Relaxed crystal structures

Cr2VO5 (C2/c), relaxed in r2SCAN+U:
{"group": "C2/c", "cell": {"a": 9.73, "b": 5.025, "c": 7.079, "beta": 112.16}, "sites": [["V", "4a", 0, 0, 0], ["Cr", "8f", 0.1223, 0.5108, 0.2131], ["O", "8f", 0.1842, 0.8582, 0.1497], ["O", "8f", 0.0838, 0.3366, 0.9484], ["O", "4e", 0, 0.2011, 0.25]]}

CrVMoO6 (Pmn21), relaxed in r2SCAN+U:
{"group": "Pmn2_1", "cell": {"a": 3.047, "b": 4.51, "c": 13.557}, "sites": [["Cr", "2a", 0, 0.2553, 0], ["Mo", "2a", 0, 0.2546, 0.3301], ["V", "2a", 0, 0.2392, 0.6542], ["O", "2a", 0, 0.5636, 0.0999], ["O", "2a", 0, 0.9439, 0.897], ["O", "2a", 0, 0.5507, 0.4316], ["O", "2a", 0, 0.9615, 0.2301], ["O", "2a", 0, 0.5331, 0.7641], ["O", "2a", 0, 0.9447, 0.5658]]}

CrVMoO6 (Cmmm), relaxed in r2SCAN+U:
{"group": "Cmmm", "cell": {"a": 19, "b": 6.404, "c": 3.056}, "sites": [["V", "2a", 0, 0, 0], ["V", "2c", 0.5, 0, 0.5], ["Cr", "4g", 0.3383, 0, 0], ["Mo", "4h", 0.1696, 0, 0.5], ["O", "4h", 0.0664, 0, 0.5], ["O", "4h", 0.2683, 0, 0.5], ["O", "4h", 0.4025, 0, 0.5], ["O", "4i", 0, 0.2952, 0], ["O", "8p", 0.3344, 0.3029, 0]]}
